Relaxed structures from a DFT study of an adlayer of PF3 on Rh(111)

They can include metastable forms and reference structures, such as a clean host or a free molecule. Learned potentials proposed many of the starting structures, and made any amorphous part.

A slab (F21P7Rh64), relaxed in rev-vdW-DF2 with the first 32 atoms held:
92
Lattice="10.7803 0 0 -5.3901 9.336 0 0 0 22.5" pbc="T T F"
Rh 0 1.556 6
Rh 2.695 1.556 6
Rh 5.39 1.556 6
Rh 8.085 1.556 6
Rh -1.347 3.89 6
Rh 1.347 3.89 6
Rh 4.043 3.89 6
Rh 6.738 3.89 6
Rh -2.695 6.224 6
Rh 0 6.224 6
Rh 2.695 6.224 6
Rh 5.39 6.224 6
Rh -4.043 8.558 6
Rh -1.348 8.558 6
Rh 1.348 8.558 6
Rh 4.043 8.558 6
Rh 1.347 0.778 8.2
Rh 4.043 0.778 8.2
Rh 6.738 0.778 8.2
Rh 9.433 0.778 8.2
Rh 0 3.112 8.2
Rh 2.695 3.112 8.2
Rh 5.39 3.112 8.2
Rh 8.085 3.112 8.2
Rh -1.347 5.446 8.2
Rh 1.347 5.446 8.2
Rh 4.043 5.446 8.2
Rh 6.738 5.446 8.2
Rh -2.695 7.78 8.2
Rh 0 7.78 8.2
Rh 2.695 7.78 8.2
Rh 5.39 7.78 8.2
Rh 1.34 2.334 10.339
Rh -0.001 0.006 10.363
Rh 5.376 0.008 10.374
Rh 8.081 0.018 10.363
Rh 4.044 2.333 10.363
Rh 9.41 2.337 10.396
Rh 6.742 2.357 10.417
Rh -2.694 4.669 10.391
Rh -0.01 4.672 10.363
Rh 2.694 4.673 10.378
Rh 5.375 4.664 10.387
Rh -1.356 7.017 10.371
Rh 1.343 7.004 10.36
Rh 4.028 6.99 10.355
Rh 6.734 7.003 10.372
Rh -2.699 9.328 10.402
Rh 5.382 1.541 12.505
Rh 0.005 1.556 12.512
Rh 2.666 1.55 12.497
Rh 1.33 3.893 12.481
Rh -2.684 6.249 12.499
Rh -0.011 6.234 12.507
Rh 5.365 6.266 12.477
Rh 1.332 8.57 12.484
Rh 4.03 8.559 12.476
Rh -1.321 3.892 12.709
Rh 4.003 3.873 12.717
Rh 6.719 3.914 12.717
Rh 2.674 6.253 12.708
Rh 8.077 1.538 12.783
Rh -4.053 8.568 12.755
Rh -1.328 8.554 12.823
P 3.808 3.138 14.733
P 6.589 4.779 14.678
P -0.904 3.897 14.813
P 2.283 6.183 14.82
P -4.571 8.641 14.843
P 8.052 1.031 14.874
F 5.444 5.826 15.023
P -1.185 8.607 14.982
F 4.859 2.038 15.133
F 2.518 2.389 15.19
F -2.997 5.692 15.156
F 4.729 8.238 15.164
F 2.404 8.863 15.226
F 0.207 2.97 15.384
F 1.85 4.778 15.386
F 1.06 6.944 15.419
F 0.854 0.646 15.627
F -0.52 5.194 15.576
F 0.089 9.106 15.728
F 3.234 0.194 15.803
F 9.317 1.151 15.79
F 7.072 1.635 15.925
F -1.999 3.494 15.875
F -1.416 7.348 15.869
F 6.433 4.013 16.036
F 3.263 6.513 15.996
F -3.953 7.772 15.997
F 3.987 3.95 16.073
